Relaxed structures: AgTlGeF6

In AgTlGeF6, one Ge atom in 4 was replaced by B or V. All runs used one cell of 36 atoms, in which the atoms and the lattice relaxed.

B substituting for Ge in AgTlGeF6 (F-43m), 1 in 4, spin-polarized, relaxed in PBEsol (Quantum ESPRESSO):
{"group": "P-43m", "cell": {"a": 8.301}, "sites": [["Ag", "1b", 0.5, 0.5, 0.5], ["Ag", "3d", 0, 0, 0.5], ["B", "1a", 0, 0, 0], ["F", "6f", 0, 0, 0.198], ["F", "6g", 0.2181, 0.5, 0.5], ["F", "12h", 0, 0.2801, 0.5], ["Ge", "3c", 0, 0.5, 0.5], ["Tl", "4e", 0.2258, 0.2258, 0.2258]]}

V substituting for Ge in AgTlGeF6 (F-43m), 1 in 4, spin-polarized, relaxed in PBEsol (Quantum ESPRESSO):
{"group": "P-43m", "cell": {"a": 8.467}, "sites": [["Ag", "1b", 0.5, 0.5, 0.5], ["Ag", "3d", 0, 0, 0.5], ["F", "6f", 0, 0, 0.2188], ["F", "6g", 0.2154, 0.5, 0.5], ["F", "12h", 0, 0.2851, 0.5], ["Ge", "3c", 0, 0.5, 0.5], ["Tl", "4e", 0.2511, 0.2511, 0.2511], ["V", "1a", 0, 0, 0]]}
